Relaxed structures from a DFT study of these cases:
- a 2-atom W cluster on α-cristobalite SiO2(101) with 4.9 NH2 per nm²
- a single W adatom on α-cristobalite SiO2(101) with 4.9 NH2 per nm²
- a 3-atom W cluster on α-cristobalite SiO2(101) with 4.9 NH2 per nm²
- a 4-atom W cluster on α-cristobalite SiO2(101) with 4.9 NH2 per nm²
- a 5-atom W cluster on α-cristobalite SiO2(101) with 4.9 NH2 per nm²
- a 6-atom W cluster on α-cristobalite SiO2(101) with 4.9 NH2 per nm²

They can include metastable forms and reference structures, such as a clean host or a free molecule. Learned potentials proposed many of the starting structures, and made any amorphous part.

A slab (H24N8O56Si32W, net moment 6 μB), relaxed in r2SCAN+rVV10 with the first 40 atoms held:
121
Lattice="12.8567 0 0 -2.0524 12.6918 0 0 0 27.6" pbc="T T F"
H 7.08 2.814 2
H 3.353 5.987 2
H -0.375 9.16 2
H 8.755 12.333 2
H 1.73 0.184 2.474
H 10.859 3.357 2.474
H 7.132 6.53 2.474
H 3.405 9.703 2.474
O 5.86 1.102 3.332
O 2.133 4.275 3.332
O 11.262 7.448 3.332
O 7.535 10.621 3.332
Si 6.589 2.542 3.355
Si 2.862 5.715 3.355
Si -0.866 8.888 3.355
Si 8.264 12.061 3.355
Si 2.254 0.294 3.843
O 9.267 0.518 3.774
Si 11.383 3.467 3.843
O 5.539 3.691 3.774
Si 7.656 6.64 3.843
O 1.812 6.864 3.774
Si 3.929 9.813 3.843
O 10.941 10.037 3.774
O 0 2.816 3.898
O 9.129 5.989 3.898
O 5.402 9.162 3.898
O 1.675 12.335 3.898
Si 5.232 0.017 4.345
O 2.383 1.84 4.29
Si 1.505 3.19 4.345
O 11.512 5.013 4.29
Si 10.634 6.363 4.345
O 7.785 8.186 4.29
Si 6.907 9.536 4.345
O 4.058 11.359 4.29
O 7.806 2.578 4.414
O 4.078 5.75 4.414
O 0.351 8.923 4.414
O 9.48 12.096 4.414
Si 9.102 1.716 4.849
Si 1.646 8.065 4.849
Si 10.781 11.242 4.843
O 10.405 2.673 4.867
Si 5.378 4.891 4.856
O 6.679 5.851 4.866
O 2.956 9.013 4.869
O -0.773 12.195 4.865
O 5.27 0.659 5.822
O 1.546 3.839 5.819
O 10.636 6.978 5.843
O 6.966 10.161 5.833
O 8.899 1.097 6.327
O 1.398 7.506 6.344
O 10.593 10.667 6.338
O 5.201 4.321 6.357
Si 4.676 0.43 7.301
O 0.122 2.218 7.303
Si 0.938 3.614 7.292
Si 10.079 6.759 7.34
O 5.6 8.52 7.345
Si 6.356 9.949 7.306
O 1.857 11.696 7.329
O 9.278 5.363 7.428
O -0.067 4.829 7.638
O 5.321 11.14 7.631
O 3.647 1.619 7.65
O 9.077 7.97 7.733
Si 9.492 1.277 7.821
Si 1.992 7.673 7.837
Si -1.677 10.892 7.827
O 10.965 0.627 7.941
Si 5.751 4.496 7.873
O 3.464 7.011 7.885
O 7.227 3.872 8.032
O -0.225 10.209 7.978
O 9.617 2.839 8.196
O -1.533 12.45 8.228
O 5.834 6.066 8.284
Si 4.958 7.423 8.338
O 2.137 9.22 8.285
O 5.883 0.454 8.376
Si 12.469 1.097 8.351
O 2.13 3.608 8.381
Si 8.768 4.197 8.435
O 11.29 6.808 8.409
O 7.535 9.984 8.423
Si 1.299 10.607 8.387
Si 3.442 2.751 8.803
Si -0.264 5.928 8.819
Si 8.879 9.166 8.797
O 10.144 10.172 8.84
Si 5.129 12.269 8.79
O 8.504 0.516 8.859
O 4.743 3.715 8.864
O 1.04 6.894 8.887
N -0.2 1.738 9.918
N 4.981 8.097 9.94
N 1.522 11.252 9.949
H 4.995 9.118 9.985
H -0.379 2.727 10.064
N 9.089 4.627 10.052
H 1.345 12.244 10.09
N 3.21 2.016 10.323
N -0.507 5.181 10.325
N 4.883 11.506 10.295
N 8.687 8.498 10.386
H 8.59 5.411 10.5
H 4.234 7.765 10.543
H 2.239 1.909 10.596
H 11.382 5.059 10.604
H 9.437 7.858 10.635
H 3.91 11.416 10.567
H 12.337 1.202 10.711
H 9.05 3.851 10.703
H 1.188 10.725 10.742
H 3.767 2.351 11.094
H 0.087 5.414 11.104
W 6.806 7.076 11.142
H 8.663 9.203 11.117
H 5.453 11.782 11.08

A slab (H24N8O56Si32W, net moment 6 μB), relaxed in r2SCAN+rVV10 with the first 40 atoms held:
121
Lattice="12.8567 0 0 -2.0524 12.6918 0 0 0 27.6" pbc="T T F"
H 7.08 2.814 2
H 3.353 5.987 2
H -0.375 9.16 2
H 8.755 12.333 2
H 1.73 0.184 2.474
H 10.859 3.357 2.474
H 7.132 6.53 2.474
H 3.405 9.703 2.474
O 5.86 1.102 3.332
O 2.133 4.275 3.332
O 11.262 7.448 3.332
O 7.535 10.621 3.332
Si 6.589 2.542 3.355
Si 2.862 5.715 3.355
Si -0.866 8.888 3.355
Si 8.264 12.061 3.355
Si 2.254 0.294 3.843
O 9.267 0.518 3.774
Si 11.383 3.467 3.843
O 5.539 3.691 3.774
Si 7.656 6.64 3.843
O 1.812 6.864 3.774
Si 3.929 9.813 3.843
O 10.941 10.037 3.774
O 0 2.816 3.898
O 9.129 5.989 3.898
O 5.402 9.162 3.898
O 1.675 12.335 3.898
Si 5.232 0.017 4.345
O 2.383 1.84 4.29
Si 1.505 3.19 4.345
O 11.512 5.013 4.29
Si 10.634 6.363 4.345
O 7.785 8.186 4.29
Si 6.907 9.536 4.345
O 4.058 11.359 4.29
O 7.806 2.578 4.414
O 4.078 5.75 4.414
O 0.351 8.923 4.414
O 9.48 12.096 4.414
Si 9.107 1.72 4.849
Si 10.773 11.239 4.846
O 10.41 2.675 4.866
Si 5.377 4.893 4.852
O 6.681 5.846 4.866
Si 1.649 8.064 4.853
O 2.952 9.021 4.866
O -0.772 12.187 4.869
O 1.534 3.848 5.811
O 10.677 7.006 5.821
O 6.975 10.166 5.822
O 5.243 0.61 5.858
O 8.922 1.148 6.345
O 10.516 10.68 6.339
O 5.18 4.323 6.353
O 1.457 7.493 6.354
O 0.239 2.154 7.332
Si 0.959 3.602 7.29
O 9.316 5.352 7.33
Si 10.089 6.771 7.301
O 5.574 8.53 7.322
Si 6.367 9.939 7.293
Si 4.694 0.371 7.36
O 1.847 11.655 7.407
O 5.367 11.161 7.604
O -0.092 4.766 7.66
O 9.063 7.966 7.651
Si 9.509 1.327 7.842
O 3.678 1.571 7.756
Si 5.778 4.509 7.848
Si -1.736 10.821 7.826
Si 2.039 7.642 7.858
O -0.267 10.154 7.852
O 10.991 0.691 7.955
O 7.245 3.849 7.952
O 3.517 7.012 7.97
O 9.621 2.881 8.274
O 2.198 3.671 8.323
O 5.893 6.061 8.278
O 2.138 9.2 8.304
O -1.571 12.362 8.302
O 5.897 0.373 8.446
Si 12.511 1.067 8.38
Si 8.762 4.251 8.381
O 11.297 6.798 8.374
Si 5.034 7.433 8.385
O 7.556 9.956 8.388
Si 1.217 10.526 8.373
Si 3.476 2.797 8.791
Si -0.272 5.91 8.804
Si 8.855 9.084 8.812
Si 5.196 12.233 8.816
O 8.526 0.542 8.852
O 4.787 3.733 8.874
O 1.051 6.848 8.867
O 10.165 10.044 8.877
N -0.112 1.717 9.944
N 8.964 4.889 9.949
N 5.24 8.086 9.943
N 1.135 11.074 10.015
H -0.334 2.701 10.082
H 8.758 5.874 10.091
H 5.065 9.08 10.081
N -0.52 5.178 10.323
N 8.605 8.353 10.327
H 0.191 11.254 10.338
N 5.08 11.425 10.309
N 3.129 2.192 10.384
H 2.129 1.979 10.455
H 11.361 5.045 10.57
H 7.636 8.253 10.608
H 12.417 1.183 10.736
H 8.616 4.348 10.728
H 4.916 7.56 10.741
H 1.589 10.466 10.692
H 4.216 11.541 10.872
H 5.872 11.545 10.926
H 3.353 2.865 11.112
H 0.007 5.519 11.112
H 9.198 8.595 11.104
W 4.318 0.328 11.253

A slab (H24N8O56Si32W, net moment 4 μB), relaxed in r2SCAN+rVV10 with the first 40 atoms held:
121
Lattice="12.8567 0 0 -2.0524 12.6918 0 0 0 27.6" pbc="T T F"
H 7.08 2.814 2
H 3.353 5.987 2
H -0.375 9.16 2
H 8.755 12.333 2
H 1.73 0.184 2.474
H 10.859 3.357 2.474
H 7.132 6.53 2.474
H 3.405 9.703 2.474
O 5.86 1.102 3.332
O 2.133 4.275 3.332
O 11.262 7.448 3.332
O 7.535 10.621 3.332
Si 6.589 2.542 3.355
Si 2.862 5.715 3.355
Si -0.866 8.888 3.355
Si 8.264 12.061 3.355
Si 2.254 0.294 3.843
O 9.267 0.518 3.774
Si 11.383 3.467 3.843
O 5.539 3.691 3.774
Si 7.656 6.64 3.843
O 1.812 6.864 3.774
Si 3.929 9.813 3.843
O 10.941 10.037 3.774
O 0 2.816 3.898
O 9.129 5.989 3.898
O 5.402 9.162 3.898
O 1.675 12.335 3.898
Si 5.232 0.017 4.345
O 2.383 1.84 4.29
Si 1.505 3.19 4.345
O 11.512 5.013 4.29
Si 10.634 6.363 4.345
O 7.785 8.186 4.29
Si 6.907 9.536 4.345
O 4.058 11.359 4.29
O 7.806 2.578 4.414
O 4.078 5.75 4.414
O 0.351 8.923 4.414
O 9.48 12.096 4.414
Si 9.102 1.718 4.848
O 10.408 2.674 4.87
Si 5.378 4.893 4.852
O 6.684 5.846 4.867
Si 1.651 8.067 4.85
O 2.954 9.021 4.867
Si 10.778 11.238 4.855
O -0.774 12.193 4.868
O 5.267 0.658 5.822
O 1.527 3.808 5.84
O 10.691 7 5.826
O 6.932 10.172 5.827
O 8.866 1.144 6.337
O 5.182 4.32 6.349
O 1.454 7.488 6.344
O 10.576 10.666 6.354
Si 4.674 0.423 7.301
O 0.158 2.136 7.342
Si 0.943 3.55 7.32
O 9.321 5.318 7.293
Si 10.07 6.759 7.288
O 5.542 8.525 7.331
Si 6.333 9.937 7.305
O 1.834 11.7 7.327
O 9.024 7.934 7.628
O 3.652 1.621 7.655
O -0.084 4.739 7.708
O 5.315 11.133 7.67
Si 9.469 1.287 7.829
O 10.937 0.63 7.895
Si 5.732 4.505 7.86
Si 2.018 7.673 7.851
Si -1.708 10.81 7.861
O 7.218 3.869 7.989
O 3.482 7.013 7.999
O -0.23 10.177 7.972
O 9.622 2.855 8.246
Si 8.75 4.207 8.316
O 5.863 6.056 8.289
O 2.144 9.225 8.283
O -1.6 12.359 8.329
O 5.874 0.449 8.38
Si 12.436 1.029 8.374
O 2.122 3.577 8.423
O 11.245 6.781 8.404
Si 5.005 7.43 8.398
O 7.542 9.944 8.378
Si 1.288 10.599 8.381
Si 3.457 2.739 8.82
Si -0.291 5.922 8.792
O 0.992 6.908 8.845
Si 8.839 9.065 8.788
Si 5.123 12.274 8.816
O 8.492 0.53 8.864
O 4.744 3.721 8.862
O 10.161 10.004 8.863
N 1.499 11.246 9.943
N 12.54 1.659 9.963
N 8.962 4.847 9.957
H 8.679 5.835 10.034
N 5.245 8.067 9.957
H 5.053 9.049 10.131
H 1.308 12.232 10.093
H 11.958 2.468 10.154
H 9.97 4.838 10.178
N 3.248 2.015 10.344
N -0.626 5.192 10.309
N 8.6 8.291 10.289
N 4.892 11.554 10.342
H 0.064 4.52 10.623
H 7.628 8.181 10.559
H 3.918 11.431 10.597
H 12.395 0.988 10.707
H 2.306 1.979 10.709
H 1.202 10.704 10.74
H 5 7.505 10.759
H 3.927 2.204 11.066
H -0.823 5.819 11.079
H 9.157 8.581 11.078
H 5.407 11.951 11.114
W 7.985 3.742 11.52

A slab (H24N8O56Si32W, net moment 4 μB), relaxed in r2SCAN+rVV10 with the first 40 atoms held:
121
Lattice="12.8567 0 0 -2.0524 12.6918 0 0 0 27.6" pbc="T T F"
H 7.08 2.814 2
H 3.353 5.987 2
H -0.375 9.16 2
H 8.755 12.333 2
H 1.73 0.184 2.474
H 10.859 3.357 2.474
H 7.132 6.53 2.474
H 3.405 9.703 2.474
O 5.86 1.102 3.332
O 2.133 4.275 3.332
O 11.262 7.448 3.332
O 7.535 10.621 3.332
Si 6.589 2.542 3.355
Si 2.862 5.715 3.355
Si -0.866 8.888 3.355
Si 8.264 12.061 3.355
Si 2.254 0.294 3.843
O 9.267 0.518 3.774
Si 11.383 3.467 3.843
O 5.539 3.691 3.774
Si 7.656 6.64 3.843
O 1.812 6.864 3.774
Si 3.929 9.813 3.843
O 10.941 10.037 3.774
O 0 2.816 3.898
O 9.129 5.989 3.898
O 5.402 9.162 3.898
O 1.675 12.335 3.898
Si 5.232 0.017 4.345
O 2.383 1.84 4.29
Si 1.505 3.19 4.345
O 11.512 5.013 4.29
Si 10.634 6.363 4.345
O 7.785 8.186 4.29
Si 6.907 9.536 4.345
O 4.058 11.359 4.29
O 7.806 2.578 4.414
O 4.078 5.75 4.414
O 0.351 8.923 4.414
O 9.48 12.096 4.414
Si 9.103 1.721 4.841
Si 1.646 8.065 4.843
O 10.408 2.673 4.864
Si 5.377 4.888 4.853
O 6.678 5.85 4.865
O 2.953 9.017 4.867
Si 10.781 11.239 4.851
O -0.774 12.195 4.865
O 5.325 0.661 5.825
O 1.554 3.829 5.827
O 10.649 7.021 5.832
O 6.854 10.163 5.822
O 8.903 1.127 6.328
O 5.221 4.267 6.338
O 1.409 7.47 6.321
O 10.619 10.666 6.356
Si 4.791 0.38 7.318
O 0.289 2.09 7.31
Si 1.035 3.52 7.318
O 9.466 5.279 7.339
Si 10.174 6.724 7.347
O 2.038 11.621 7.308
Si 6.443 9.917 7.357
O 5.762 8.48 7.565
O 3.719 1.517 7.711
O 3.585 6.942 7.693
O 11.034 0.613 7.81
Si 9.581 1.31 7.783
Si 5.831 4.433 7.83
O -0.014 4.655 7.776
Si 2.112 7.596 7.772
Si -1.561 10.817 7.821
O 5.419 11.082 7.816
O 7.321 3.811 7.942
O 9.127 7.839 7.88
O -0.08 10.197 7.852
O 9.754 2.861 8.187
O 2.245 9.136 8.235
O 7.835 10.074 8.172
Si 12.52 1.009 8.337
O 5.926 5.98 8.251
Si 1.438 10.528 8.337
O -1.492 12.355 8.31
O 5.995 0.441 8.406
O 2.26 3.559 8.367
Si 8.837 4.193 8.363
O 11.436 6.791 8.36
Si 5.005 7.313 8.402
Si 3.551 2.689 8.823
Si -0.16 5.884 8.813
O 1.183 6.791 8.827
Si 9.005 9.161 8.796
Si 5.269 12.316 8.843
O 8.595 0.605 8.855
O 4.876 3.619 8.861
O 10.387 9.977 8.87
N 12.581 1.66 9.92
N 8.889 4.826 9.943
N 1.634 11.149 9.91
H 12.056 2.521 10.039
N 4.74 7.788 9.992
H 1.404 12.121 10.088
N 3.29 2.018 10.366
H 9.805 4.869 10.375
N -0.518 5.238 10.362
H 5.338 8.511 10.431
N 8.548 8.837 10.466
N 5.162 11.721 10.497
H 2.325 1.895 10.645
H 8.201 4.507 10.609
H 8.147 7.911 10.617
H 12.305 1.02 10.656
H 0.173 4.592 10.724
H 4.353 7.153 10.673
H 1.388 10.576 10.702
H 4.3 11.195 10.657
W 6.914 10.358 10.854
H 3.862 2.315 11.14
H -0.722 5.915 11.086
H 9.324 8.95 11.115
H 5.187 12.477 11.181

A slab (H24N8O56Si32W, net moment 2 μB), relaxed in r2SCAN+rVV10 with the first 40 atoms held:
121
Lattice="12.8567 0 0 -2.0524 12.6918 0 0 0 27.6" pbc="T T F"
H 7.08 2.814 2
H 3.353 5.987 2
H -0.375 9.16 2
H 8.755 12.333 2
H 1.73 0.184 2.474
H 10.859 3.357 2.474
H 7.132 6.53 2.474
H 3.405 9.703 2.474
O 5.86 1.102 3.332
O 2.133 4.275 3.332
O 11.262 7.448 3.332
O 7.535 10.621 3.332
Si 6.589 2.542 3.355
Si 2.862 5.715 3.355
Si -0.866 8.888 3.355
Si 8.264 12.061 3.355
Si 2.254 0.294 3.843
O 9.267 0.518 3.774
Si 11.383 3.467 3.843
O 5.539 3.691 3.774
Si 7.656 6.64 3.843
O 1.812 6.864 3.774
Si 3.929 9.813 3.843
O 10.941 10.037 3.774
O 0 2.816 3.898
O 9.129 5.989 3.898
O 5.402 9.162 3.898
O 1.675 12.335 3.898
Si 5.232 0.017 4.345
O 2.383 1.84 4.29
Si 1.505 3.19 4.345
O 11.512 5.013 4.29
Si 10.634 6.363 4.345
O 7.785 8.186 4.29
Si 6.907 9.536 4.345
O 4.058 11.359 4.29
O 7.806 2.578 4.414
O 4.078 5.75 4.414
O 0.351 8.923 4.414
O 9.48 12.096 4.414
Si 9.105 1.72 4.849
Si 10.777 11.235 4.847
O 10.409 2.674 4.866
Si 5.376 4.894 4.852
O 6.682 5.844 4.867
Si 1.646 8.072 4.867
O 2.961 9.012 4.862
O -0.78 12.197 4.863
O 5.319 0.652 5.814
O 10.668 6.991 5.827
O 6.914 10.169 5.832
O 1.548 3.783 5.853
O 8.908 1.15 6.348
O 10.549 10.638 6.327
O 5.164 4.341 6.36
O 1.423 7.585 6.392
Si 4.584 0.373 7.206
O 1.715 11.687 7.208
O 0.104 2.159 7.339
Si 0.919 3.556 7.319
O 9.254 5.35 7.315
Si 10.055 6.758 7.294
Si 6.352 9.936 7.323
O 5.581 8.514 7.372
O 3.589 1.622 7.477
O 9.035 7.959 7.638
O -0.065 4.781 7.661
O 5.326 11.126 7.715
Si -1.666 10.785 7.804
Si 9.431 1.336 7.867
Si 5.705 4.499 7.876
Si 1.957 7.761 7.917
O -0.183 10.205 7.875
O 7.18 3.871 8.018
O 3.436 7.103 7.982
O 10.889 0.671 8.057
O -1.633 12.359 8.24
O 9.552 2.891 8.291
O 5.741 0.431 8.367
Si 12.434 1.04 8.386
Si 8.712 4.272 8.393
O 5.761 6.037 8.367
O 11.245 6.755 8.384
Si 4.955 7.446 8.418
O 7.574 9.98 8.38
O 2.093 3.505 8.455
O 2.062 9.272 8.485
Si 1.293 10.735 8.531
Si 3.446 2.657 8.698
O 8.38 0.594 8.85
Si -0.293 5.913 8.809
Si 8.873 9.095 8.789
O 10.207 10.012 8.848
Si 5.058 12.283 8.818
O 4.709 3.647 8.852
O 0.99 6.892 8.892
N 8.947 4.931 9.949
H -0.313 11.977 9.898
N -0.106 1.639 9.962
N 5.144 8.101 9.99
H -0.23 2.638 10.112
H 8.774 5.925 10.078
H 4.701 9.005 10.125
N 0.528 11.424 10.062
N 3.366 1.639 10.155
H 2.379 1.414 10.326
N -0.533 5.154 10.32
N 8.605 8.369 10.31
N 4.489 11.803 10.332
W 2.551 12.271 10.274
H 11.347 5.009 10.555
H 7.637 8.325 10.604
H 12.342 1.136 10.737
H 8.596 4.414 10.742
H 4.88 7.499 10.758
H 0.336 10.769 10.811
H 3.679 2.138 10.984
H -0.027 5.518 11.113
H 9.214 8.603 11.078
H 5.038 11.441 11.095
H 2.325 11.504 11.794

A slab (H24N8O56Si32W, net moment 4 μB), relaxed in PBEsol with the first 40 atoms held:
121
Lattice="12.8567 0 0 -2.0524 12.6918 0 0 0 27.6" pbc="T T F"
H 7.08 2.814 2
H 3.353 5.987 2
H -0.375 9.16 2
H 8.755 12.333 2
H 1.73 0.184 2.474
H 10.859 3.357 2.474
H 7.132 6.53 2.474
H 3.405 9.703 2.474
O 5.86 1.102 3.332
O 2.133 4.275 3.332
O 11.262 7.448 3.332
O 7.535 10.621 3.332
Si 6.589 2.542 3.355
Si 2.862 5.715 3.355
Si -0.866 8.888 3.355
Si 8.264 12.061 3.355
Si 2.254 0.294 3.843
O 9.267 0.518 3.774
Si 11.383 3.467 3.843
O 5.539 3.691 3.774
Si 7.656 6.64 3.843
O 1.812 6.864 3.774
Si 3.929 9.813 3.843
O 10.941 10.037 3.774
O 0 2.816 3.898
O 9.129 5.989 3.898
O 5.402 9.162 3.898
O 1.675 12.335 3.898
Si 5.232 0.017 4.345
O 2.383 1.84 4.29
Si 1.505 3.19 4.345
O 11.512 5.013 4.29
Si 10.634 6.363 4.345
O 7.785 8.186 4.29
Si 6.907 9.536 4.345
O 4.058 11.359 4.29
O 7.806 2.578 4.414
O 4.078 5.75 4.414
O 0.351 8.923 4.414
O 9.48 12.096 4.414
Si 9.106 1.719 4.853
O 10.414 2.676 4.881
Si 5.38 4.887 4.869
O 6.684 5.852 4.882
Si 1.65 8.065 4.857
O 2.959 9.02 4.883
Si 10.785 11.238 4.865
O -0.768 12.198 4.882
O 5.331 0.655 5.835
O 1.551 3.832 5.834
O 10.636 7.016 5.846
O 6.835 10.156 5.831
O 8.911 1.123 6.348
O 5.226 4.274 6.368
O 1.411 7.491 6.352
O 10.627 10.673 6.384
Si 4.788 0.388 7.334
O 0.267 2.109 7.339
Si 1.026 3.538 7.333
O 2.025 11.628 7.341
O 9.427 5.309 7.395
Si 10.158 6.747 7.373
Si 6.435 9.941 7.382
O 5.769 8.498 7.635
O 3.708 1.538 7.698
O 3.591 6.961 7.735
Si 9.578 1.326 7.815
O -0.025 4.683 7.785
Si 2.115 7.619 7.812
O 5.397 11.117 7.809
O 11.03 0.612 7.881
Si 5.82 4.439 7.878
O 9.116 7.877 7.908
O -0.084 10.197 7.923
Si -1.563 10.835 7.862
O 7.309 3.803 8.015
O 9.768 2.883 8.204
O 7.851 10.147 8.158
O 5.924 5.986 8.316
O 2.254 9.156 8.305
O 5.981 0.468 8.443
Si 12.522 1.03 8.391
O 2.25 3.584 8.393
Si 8.83 4.203 8.424
O 11.425 6.822 8.392
Si 1.437 10.551 8.404
O -1.477 12.378 8.352
Si 5.006 7.328 8.476
Si 3.532 2.684 8.843
Si -0.17 5.905 8.84
Si 8.982 9.207 8.825
O 8.582 0.641 8.902
O 4.858 3.622 8.914
O 1.181 6.809 8.873
O 10.377 10.012 8.933
Si 5.262 12.33 8.874
N -0.231 1.682 9.979
N 8.918 4.8 10.024
N 1.652 11.193 9.972
H 12.128 2.571 10.098
N 4.762 7.787 10.077
H 1.423 12.182 10.135
N 3.227 1.959 10.365
H 9.869 4.842 10.408
N -0.541 5.254 10.395
H 5.309 8.593 10.476
N 8.468 8.893 10.492
N 5.136 11.744 10.541
H 2.228 1.854 10.578
H 8.051 7.96 10.63
H 12.319 1.044 10.718
H 8.279 4.395 10.707
H 4.232 11.266 10.705
H 0.19 4.656 10.788
H 4.478 7.116 10.787
W 6.849 10.392 10.832
H 1.387 10.624 10.774
H -0.789 5.949 11.101
H 3.739 2.299 11.176
H 9.237 9.002 11.167
H 5.204 12.518 11.221

A slab (H24N8O56Si32W, net moment 4 μB), relaxed in rev-vdW-DF2 with the first 40 atoms held:
121
Lattice="12.8567 0 0 -2.0524 12.6918 0 0 0 27.6" pbc="T T F"
H 7.08 2.814 2
H 3.353 5.987 2
H -0.375 9.16 2
H 8.755 12.333 2
H 1.73 0.184 2.474
H 10.859 3.357 2.474
H 7.132 6.53 2.474
H 3.405 9.703 2.474
O 5.86 1.102 3.332
O 2.133 4.275 3.332
O 11.262 7.448 3.332
O 7.535 10.621 3.332
Si 6.589 2.542 3.355
Si 2.862 5.715 3.355
Si -0.866 8.888 3.355
Si 8.264 12.061 3.355
Si 2.254 0.294 3.843
O 9.267 0.518 3.774
Si 11.383 3.467 3.843
O 5.539 3.691 3.774
Si 7.656 6.64 3.843
O 1.812 6.864 3.774
Si 3.929 9.813 3.843
O 10.941 10.037 3.774
O 0 2.816 3.898
O 9.129 5.989 3.898
O 5.402 9.162 3.898
O 1.675 12.335 3.898
Si 5.232 0.017 4.345
O 2.383 1.84 4.29
Si 1.505 3.19 4.345
O 11.512 5.013 4.29
Si 10.634 6.363 4.345
O 7.785 8.186 4.29
Si 6.907 9.536 4.345
O 4.058 11.359 4.29
O 7.806 2.578 4.414
O 4.078 5.75 4.414
O 0.351 8.923 4.414
O 9.48 12.096 4.414
Si 9.104 1.716 4.86
O 10.416 2.674 4.89
Si 5.378 4.884 4.872
O 6.685 5.851 4.892
Si 1.648 8.061 4.862
O 2.961 9.018 4.894
Si 10.783 11.235 4.87
O -0.766 12.197 4.891
O 5.327 0.665 5.837
O 1.553 3.836 5.838
O 10.644 7.025 5.845
O 6.846 10.173 5.831
O 1.402 7.458 6.347
O 8.896 1.111 6.352
O 5.213 4.248 6.363
O 10.614 10.65 6.381
Si 4.782 0.387 7.337
O 0.283 2.085 7.335
Si 1.024 3.529 7.337
O 2.028 11.618 7.334
O 9.455 5.271 7.364
Si 10.158 6.729 7.369
Si 6.431 9.926 7.376
O 5.762 8.473 7.588
O 3.693 1.529 7.718
O 3.593 6.899 7.721
O 11.042 0.567 7.842
Si 9.589 1.291 7.814
O -0.044 4.665 7.791
Si 2.122 7.581 7.803
O 5.382 11.086 7.832
Si 5.838 4.412 7.862
O 9.093 7.842 7.904
O -0.073 10.149 7.887
Si -1.552 10.797 7.854
O 7.327 3.761 7.973
O 9.793 2.849 8.218
O 7.831 10.111 8.19
O 5.965 5.967 8.284
O 2.287 9.128 8.268
O -1.454 12.345 8.344
O 5.98 0.467 8.448
Si 12.53 0.992 8.375
O 2.245 3.585 8.408
Si 8.845 4.172 8.402
O 11.419 6.814 8.402
Si 5.017 7.294 8.439
Si 1.448 10.513 8.378
Si 8.982 9.171 8.833
O 8.596 0.603 8.907
Si 3.533 2.688 8.86
O 4.874 3.615 8.915
Si -0.176 5.889 8.852
O 1.182 6.793 8.879
O 10.384 9.975 8.924
Si 5.253 12.316 8.885
N 12.589 1.637 9.972
N 8.892 4.797 9.996
N 4.739 7.759 10.039
N 1.643 11.129 9.963
H 12.058 2.503 10.098
H 1.392 12.104 10.151
N 3.256 1.99 10.399
H 9.818 4.824 10.432
N -0.541 5.235 10.408
H 5.336 8.486 10.488
N 8.508 8.85 10.515
N 5.128 11.723 10.554
H 12.308 0.982 10.707
H 2.274 1.875 10.662
H 8.195 4.463 10.659
H 4.362 7.103 10.719
H 8.108 7.912 10.662
H 4.246 11.204 10.701
H 0.169 4.6 10.78
H 1.397 10.535 10.753
W 6.877 10.372 10.92
H -0.759 5.922 11.131
H 3.817 2.298 11.189
H 9.296 8.957 11.166
H 5.138 12.498 11.235

A slab (H24N8O56Si32W2), relaxed in r2SCAN+rVV10 with the first 40 atoms held:
122
Lattice="12.8567 0 0 -2.0524 12.6918 0 0 0 27.6" pbc="T T F"
H 7.08 2.814 2
H 3.353 5.987 2
H -0.375 9.16 2
H 8.755 12.333 2
H 1.73 0.184 2.474
H 10.859 3.357 2.474
H 7.132 6.53 2.474
H 3.405 9.703 2.474
O 5.86 1.102 3.332
O 2.133 4.275 3.332
O 11.262 7.448 3.332
O 7.535 10.621 3.332
Si 6.589 2.542 3.355
Si 2.862 5.715 3.355
Si -0.866 8.888 3.355
Si 8.264 12.061 3.355
Si 2.254 0.294 3.843
O 9.267 0.518 3.774
Si 11.383 3.467 3.843
O 5.539 3.691 3.774
Si 7.656 6.64 3.843
O 1.812 6.864 3.774
Si 3.929 9.813 3.843
O 10.941 10.037 3.774
O 0 2.816 3.898
O 9.129 5.989 3.898
O 5.402 9.162 3.898
O 1.675 12.335 3.898
Si 5.232 0.017 4.345
O 2.383 1.84 4.29
Si 1.505 3.19 4.345
O 11.512 5.013 4.29
Si 10.634 6.363 4.345
O 7.785 8.186 4.29
Si 6.907 9.536 4.345
O 4.058 11.359 4.29
O 7.806 2.578 4.414
O 4.078 5.75 4.414
O 0.351 8.923 4.414
O 9.48 12.096 4.414
Si 9.107 1.724 4.84
Si 10.771 11.239 4.845
O 10.41 2.676 4.864
Si 5.375 4.891 4.853
O 6.679 5.846 4.863
Si 1.649 8.063 4.853
O 2.95 9.023 4.865
O -0.771 12.182 4.868
O 1.556 3.832 5.821
O 10.684 7.013 5.817
O 6.929 10.153 5.839
O 5.287 0.6 5.852
O 8.921 1.154 6.336
O 5.183 4.301 6.343
O 1.461 7.485 6.349
O 10.49 10.69 6.337
Si 4.719 0.431 7.348
O 0.243 2.147 7.323
Si 0.979 3.587 7.304
O 9.272 5.381 7.292
Si 10.086 6.775 7.292
Si 6.372 9.915 7.33
O 5.559 8.527 7.392
O 1.867 11.719 7.461
O 3.723 1.651 7.656
O -0.073 4.757 7.659
O 9.079 7.982 7.65
O 5.379 11.136 7.721
Si 9.545 1.38 7.809
Si 5.778 4.476 7.84
O -0.269 10.162 7.776
Si -1.74 10.83 7.814
O 10.997 0.696 7.926
O 7.25 3.817 7.942
Si 2.024 7.643 7.86
O 3.507 7.035 7.982
O 9.669 2.934 8.219
O 5.907 6.036 8.236
Si 8.758 4.271 8.349
O 2.09 9.213 8.279
Si 1.194 10.548 8.333
O -1.573 12.365 8.297
O 5.94 0.467 8.426
Si 12.513 1.073 8.379
O 2.181 3.626 8.382
O 11.281 6.761 8.376
Si 5.032 7.387 8.424
O 7.576 9.959 8.405
O 8.539 0.645 8.84
Si 3.483 2.767 8.821
Si -0.272 5.893 8.807
Si 8.879 9.084 8.825
Si 5.229 12.332 8.786
O 4.796 3.718 8.88
O 1.033 6.852 8.858
O 10.19 10.041 8.88
N -0.157 1.724 9.94
N 8.954 4.913 9.915
N 5.266 7.903 10.029
N 1.054 11.118 9.985
H 0.77 12.1 10.037
H -0.334 2.716 10.076
H 8.754 5.899 10.057
N 3.191 2.025 10.316
N -0.511 5.17 10.328
N 8.619 8.361 10.337
H 4.638 8.617 10.425
N 5.157 11.636 10.394
H 5.775 10.832 10.483
H 11.375 5.07 10.605
H 7.654 8.292 10.642
H 0.436 10.572 10.577
H 12.369 1.198 10.735
H 2.237 2.01 10.652
H 8.63 4.376 10.706
H 5.311 7.153 10.709
W 3.089 10.926 10.907
H 3.868 2.015 11.06
H 0.058 5.483 11.1
H 9.248 8.533 11.104
H 5.426 12.284 11.13
W 3.074 9.714 12.656
